Relaxed structures: Fm-3m Pt(100) on I4/mcm Ta2B(001)

9 cells of Pt(100) on 2 of Ta2B(001), with [01-1] along [1-10]; the film is strained by −2.3% and −2.3% in the plane and +3.4% along its normal. The learned potential PET-MAD placed the film on the substrate, for up to three pairs of terminations. DFT then relaxed up to 6 Å on each side of the interface, with the rest of the substrate held and the rest of the film rigid, and the same atoms of each slab alone.

The interface (B20Pt54Ta40), relaxed in r2SCAN+rVV10:
114
Lattice="5.7682 5.7682 0 -5.7682 5.7682 0 0 0 35.84" pbc="T T F"
B 0.002 0.001 6.537
B -2.88 2.881 6.534
B 0.002 5.77 6.537
B -2.88 8.65 6.534
Ta -0.976 1.908 7.171
Ta 0.984 3.866 7.168
Ta -1.902 4.789 7.168
Ta 3.866 4.789 7.168
Ta -3.86 6.747 7.172
Ta 1.908 6.747 7.172
Ta -0.976 7.676 7.171
Ta 0.984 9.634 7.168
B -2.881 2.885 8.365
B -5.766 5.767 8.366
B 0.002 5.767 8.366
B -2.881 8.653 8.365
Ta 0.97 1.915 9.611
Ta -0.97 3.854 9.611
Ta -3.853 4.799 9.61
Ta 1.916 4.799 9.61
Ta -1.913 6.737 9.611
Ta 3.855 6.737 9.611
Ta 0.97 7.684 9.611
Ta -0.97 9.623 9.611
B -2.883 2.883 10.861
B -5.766 5.767 10.862
B 0.002 5.767 10.862
B -2.883 8.651 10.861
Ta -0.957 1.918 12.044
Ta 0.96 3.841 12.025
Ta -1.925 4.809 12.025
Ta 3.851 4.809 12.045
Ta -3.849 6.726 12.044
Ta 1.928 6.726 12.025
Ta -0.957 7.695 12.025
Ta 0.96 9.618 12.045
B -2.883 2.884 13.24
B 0.001 5.768 13.214
B -2.883 8.652 13.24
B -5.767 5.768 13.316
Ta -0.956 3.85 14.435
Ta 1.92 4.81 14.435
Ta -1.917 6.725 14.436
Ta 0.959 7.686 14.436
Ta 0.968 1.931 14.473
Ta -3.836 4.801 14.473
Ta 3.838 6.734 14.473
Ta -0.965 9.604 14.473
B -5.767 5.768 15.629
B -2.883 2.884 15.707
B 0.002 5.768 15.717
B -2.883 8.652 15.707
Ta -0.954 1.914 16.903
Ta 1.025 3.882 16.882
Ta -1.885 4.744 16.883
Ta 3.855 4.812 16.903
Ta -3.853 6.724 16.903
Ta 1.887 6.792 16.883
Ta -1.022 7.654 16.883
Ta 0.957 9.622 16.904
Pt -5.766 5.768 18.775
Pt -0.628 3.844 19.027
Pt 1.924 5.137 19.028
Pt -1.922 6.396 19.028
Pt 0.63 7.688 19.028
Pt 1.603 2.295 19.12
Pt -3.471 4.164 19.121
Pt 3.474 7.367 19.118
Pt -1.6 9.241 19.119
Pt 0.005 5.768 21.13
Pt -0.132 1.904 21.174
Pt 3.868 5.634 21.174
Pt -3.861 5.903 21.174
Pt 0.138 9.633 21.173
Pt 1.892 3.804 21.39
Pt -1.959 3.882 21.391
Pt -1.882 7.731 21.391
Pt 1.968 7.657 21.39
Pt 1.898 1.904 23.337
Pt -3.86 3.877 23.337
Pt -0.011 3.852 23.326
Pt -5.763 5.769 23.272
Pt -1.911 5.786 23.327
Pt 1.923 5.752 23.326
Pt 0.023 7.686 23.326
Pt 3.87 7.662 23.337
Pt -1.887 9.633 23.337
Pt 0.007 1.924 25.364
Pt -1.916 3.847 25.364
Pt 1.929 3.846 25.364
Pt -3.839 5.769 25.364
Pt 0.007 5.769 25.364
Pt 3.852 5.769 25.364
Pt -1.916 7.692 25.364
Pt 1.929 7.692 25.364
Pt 0.007 9.615 25.364
Pt -1.918 1.923 27.391
Pt -3.84 3.845 27.391
Pt 0.005 3.845 27.391
Pt -5.763 5.768 27.391
Pt -1.918 5.768 27.391
Pt 1.928 5.768 27.391
Pt -3.84 7.691 27.391
Pt 0.005 7.691 27.391
Pt -1.918 9.614 27.391
Pt 0.004 1.922 29.37
Pt -1.919 3.845 29.37
Pt 1.926 3.845 29.37
Pt -3.842 5.768 29.37
Pt 0.004 5.768 29.37
Pt 3.849 5.768 29.37
Pt -1.919 7.691 29.37
Pt 1.926 7.691 29.37
Pt 0.004 9.613 29.37

The strained slab of Fm-3m Pt(100) alone (Pt54), relaxed in r2SCAN+rVV10:
54
Lattice="5.7682 5.7682 0 -5.7682 5.7682 0 0 0 23.04" pbc="T T F"
Pt -1.912 1.928 6.48
Pt -3.835 3.851 6.48
Pt 0.01 3.851 6.48
Pt -5.758 5.773 6.48
Pt -1.913 5.774 6.479
Pt 1.933 5.774 6.48
Pt -3.836 7.696 6.48
Pt 0.01 7.696 6.48
Pt -1.913 9.619 6.48
Pt 0.01 1.928 8.48
Pt -1.912 3.851 8.479
Pt 1.933 3.851 8.479
Pt -3.835 5.773 8.48
Pt 0.01 5.774 8.479
Pt 3.856 5.773 8.48
Pt -1.912 7.696 8.479
Pt 1.933 7.696 8.479
Pt 0.011 9.619 8.48
Pt -1.912 1.928 10.502
Pt -3.834 3.851 10.502
Pt 0.011 3.851 10.502
Pt -5.757 5.773 10.502
Pt -1.912 5.774 10.502
Pt 1.934 5.774 10.502
Pt -3.835 7.696 10.502
Pt 0.011 7.696 10.502
Pt -1.912 9.619 10.502
Pt 0.011 1.928 12.53
Pt -1.911 3.85 12.53
Pt 1.934 3.851 12.53
Pt -3.834 5.773 12.53
Pt 0.012 5.773 12.53
Pt 3.857 5.773 12.53
Pt -1.911 7.696 12.53
Pt 1.934 7.696 12.53
Pt 0.011 9.619 12.53
Pt -1.913 1.927 14.557
Pt -3.835 3.849 14.557
Pt 0.01 3.849 14.557
Pt -5.758 5.772 14.557
Pt -1.913 5.772 14.557
Pt 1.933 5.772 14.557
Pt -3.835 7.695 14.557
Pt 0.01 7.695 14.557
Pt -1.913 9.617 14.557
Pt 0.008 1.926 16.536
Pt -1.914 3.849 16.536
Pt 1.931 3.849 16.536
Pt -3.837 5.772 16.536
Pt 0.008 5.772 16.536
Pt 3.854 5.772 16.536
Pt -1.914 7.694 16.536
Pt 1.931 7.694 16.536
Pt 0.008 9.617 16.536

The interface (B20Pt54Ta40), relaxed in r2SCAN+rVV10:
114
Lattice="5.7682 5.7682 0 -5.7682 5.7682 0 0 0 35.84" pbc="T T F"
B -2.882 2.882 6.512
B -2.882 8.65 6.512
Ta -0.961 1.903 7.146
Ta 0.965 3.869 7.148
Ta -1.896 4.804 7.144
Ta 3.872 4.804 7.144
Ta -3.864 6.731 7.148
Ta 1.904 6.731 7.148
Ta -0.961 7.671 7.146
Ta 0.965 9.637 7.148
B -2.88 2.885 8.294
B -2.88 8.653 8.294
B -5.766 5.767 8.402
B 0.002 5.767 8.402
Ta 0.986 1.918 9.563
Ta -0.983 3.852 9.563
Ta -3.851 4.785 9.563
Ta 1.918 4.785 9.563
Ta -1.915 6.75 9.562
Ta 3.853 6.75 9.562
Ta 0.985 7.686 9.563
Ta -0.983 9.62 9.563
B -5.766 5.767 10.75
B 0.002 5.767 10.75
B -2.883 2.883 10.859
B -2.883 8.651 10.859
Ta -0.962 1.922 12.004
Ta 0.962 3.846 12.004
Ta -1.922 4.806 12.004
Ta 3.846 4.806 12.004
Ta -3.846 6.731 12.004
Ta 1.922 6.731 12.004
Ta -0.962 7.69 12.004
Ta 0.962 9.615 12.004
B -2.884 2.884 13.094
B 2.884 2.884 13.094
B 0 5.768 13.316
B 0 0 13.403
Ta 1.013 1.952 14.443
Ta -0.984 3.818 14.406
Ta -3.816 4.755 14.443
Ta 1.951 4.784 14.406
Ta -1.95 6.753 14.406
Ta 3.817 6.781 14.443
Ta 0.985 7.719 14.406
Ta -1.013 9.585 14.443
B 0 0 15.459
B 0 5.768 15.531
B -2.884 2.884 15.837
B 2.885 2.884 15.837
Ta 0.943 3.938 16.849
Ta -1.83 4.825 16.849
Ta 1.831 6.711 16.848
Ta -0.943 7.599 16.849
Ta -0.884 1.886 16.877
Ta 3.883 4.885 16.877
Ta -3.882 6.653 16.878
Ta 0.884 9.651 16.878
B -2.884 2.885 17.659
B 2.885 2.885 17.659
Pt 0.001 0.001 18.769
Pt -0.701 3.888 19.041
Pt 1.88 5.066 19.041
Pt -1.877 6.47 19.042
Pt 0.703 7.647 19.041
Pt 1.432 2.288 19.095
Pt -3.479 4.339 19.095
Pt 3.48 7.199 19.094
Pt -1.428 9.249 19.094
Pt 0.002 5.77 21.108
Pt -0.174 1.909 21.215
Pt 3.863 5.595 21.215
Pt -3.86 5.946 21.215
Pt 0.177 9.632 21.214
Pt 1.872 3.765 21.398
Pt -2.004 3.901 21.398
Pt 2.007 7.642 21.398
Pt -1.869 7.776 21.398
Pt 0.001 0.003 23.291
Pt -0.034 3.858 23.337
Pt 1.914 5.736 23.337
Pt -1.911 5.807 23.338
Pt 0.037 7.684 23.337
Pt 1.893 1.912 23.377
Pt -3.858 3.88 23.377
Pt 3.86 7.663 23.377
Pt -1.89 9.63 23.377
Pt 0.001 1.925 25.395
Pt -1.922 3.848 25.395
Pt 1.924 3.848 25.395
Pt -3.845 5.771 25.395
Pt 0.001 5.771 25.395
Pt 3.847 5.771 25.395
Pt -1.922 7.694 25.395
Pt 1.924 7.694 25.395
Pt 0.001 9.616 25.395
Pt -0.001 0.001 27.423
Pt -1.923 1.924 27.423
Pt 1.922 1.924 27.423
Pt -3.846 3.847 27.423
Pt -0.001 3.847 27.423
Pt 3.845 3.847 27.423
Pt -1.923 5.769 27.423
Pt 1.922 5.769 27.423
Pt 0 7.692 27.423
Pt -0.002 1.924 29.401
Pt -1.925 3.846 29.401
Pt 1.921 3.846 29.401
Pt -3.848 5.769 29.401
Pt -0.002 5.769 29.401
Pt 3.844 5.769 29.401
Pt -1.925 7.692 29.401
Pt 1.921 7.692 29.401
Pt -0.002 9.615 29.401

The interface (B20Pt54Ta40), relaxed in r2SCAN+rVV10:
114
Lattice="5.7682 5.7682 0 -5.7682 5.7682 0 0 0 35.84" pbc="T T F"
Ta 0.962 1.921 6.793
Ta -0.959 3.846 6.797
Ta -3.845 4.812 6.794
Ta 1.923 4.812 6.794
Ta -1.921 6.726 6.794
Ta 3.847 6.726 6.794
Ta 0.962 7.689 6.793
Ta -0.959 9.614 6.797
B -2.883 2.882 7.931
B -5.765 5.767 7.934
B 0.003 5.767 7.934
B -2.883 8.65 7.931
Ta -0.982 1.903 9.169
Ta 0.983 3.865 9.168
Ta -1.902 4.787 9.169
Ta 3.867 4.787 9.169
Ta -3.865 6.75 9.168
Ta 1.903 6.75 9.168
Ta -0.982 7.672 9.169
Ta 0.983 9.633 9.168
B -2.883 2.883 10.403
B -5.767 5.767 10.402
B 0.001 5.767 10.402
B -2.883 8.651 10.403
Ta 0.962 1.922 11.606
Ta -0.962 3.846 11.606
Ta -3.846 4.806 11.606
Ta 1.922 4.806 11.606
Ta -1.922 6.731 11.606
Ta 3.846 6.731 11.606
Ta 0.962 7.69 11.606
Ta -0.962 9.615 11.606
B -2.884 2.884 12.72
B 2.884 2.884 12.72
B 0 0 12.906
B 0 5.768 12.912
Ta 0.997 3.826 14.023
Ta -1.942 4.771 14.023
Ta 1.942 6.766 14.023
Ta -0.997 7.71 14.023
Ta -1.01 1.947 14.051
Ta 3.821 4.758 14.051
Ta -3.821 6.778 14.051
Ta 1.01 9.59 14.051
B 0 5.768 15.116
B 0 0 15.16
B -2.884 2.884 15.471
B 2.884 2.884 15.471
Ta -0.921 3.936 16.449
Ta 1.832 4.847 16.449
Ta -1.833 6.689 16.449
Ta 0.921 7.601 16.449
Ta 0.913 1.919 16.5
Ta -3.849 4.856 16.5
Ta 3.849 6.682 16.501
Ta -0.913 9.617 16.501
B 0 0 16.928
B -2.884 2.885 17.431
B 2.884 2.884 17.43
B 0 5.768 18.517
Pt 0.854 3.755 18.642
Pt -2.014 4.914 18.642
Pt 2.013 6.623 18.642
Pt -0.855 7.782 18.643
Pt -1.348 2.312 18.748
Pt 3.456 4.422 18.748
Pt -3.457 7.115 18.747
Pt 1.345 9.225 18.747
Pt -0.001 0.001 18.942
Pt -0.002 5.769 20.637
Pt 0.145 1.945 20.965
Pt -3.826 5.622 20.965
Pt 3.823 5.916 20.965
Pt -0.149 9.594 20.965
Pt -1.88 3.782 21.089
Pt 1.986 3.891 21.089
Pt -1.989 7.648 21.088
Pt 1.876 7.756 21.088
Pt -0.002 0.001 23.029
Pt 0.036 3.865 23.037
Pt -1.906 5.732 23.037
Pt 1.902 5.807 23.038
Pt -0.039 7.674 23.037
Pt -1.895 1.925 23.087
Pt 3.843 3.877 23.087
Pt -3.846 7.662 23.087
Pt 1.891 9.614 23.087
Pt -0.002 1.924 25.102
Pt -1.925 3.846 25.102
Pt 1.921 3.846 25.102
Pt -3.848 5.769 25.102
Pt -0.002 5.769 25.102
Pt 3.843 5.769 25.102
Pt -1.925 7.692 25.102
Pt 1.921 7.692 25.102
Pt -0.002 9.614 25.102
Pt 1.919 1.922 27.129
Pt -0.004 3.845 27.129
Pt 3.842 3.845 27.129
Pt -1.926 5.768 27.129
Pt 1.919 5.768 27.129
Pt 5.765 5.768 27.129
Pt -0.004 7.691 27.129
Pt 3.842 7.691 27.129
Pt 1.919 9.613 27.129
Pt -0.005 1.922 29.108
Pt -1.928 3.845 29.108
Pt 1.918 3.845 29.108
Pt -3.851 5.768 29.108
Pt -0.005 5.768 29.108
Pt 3.84 5.768 29.108
Pt -1.928 7.69 29.108
Pt 1.918 7.69 29.108
Pt -0.005 9.613 29.108
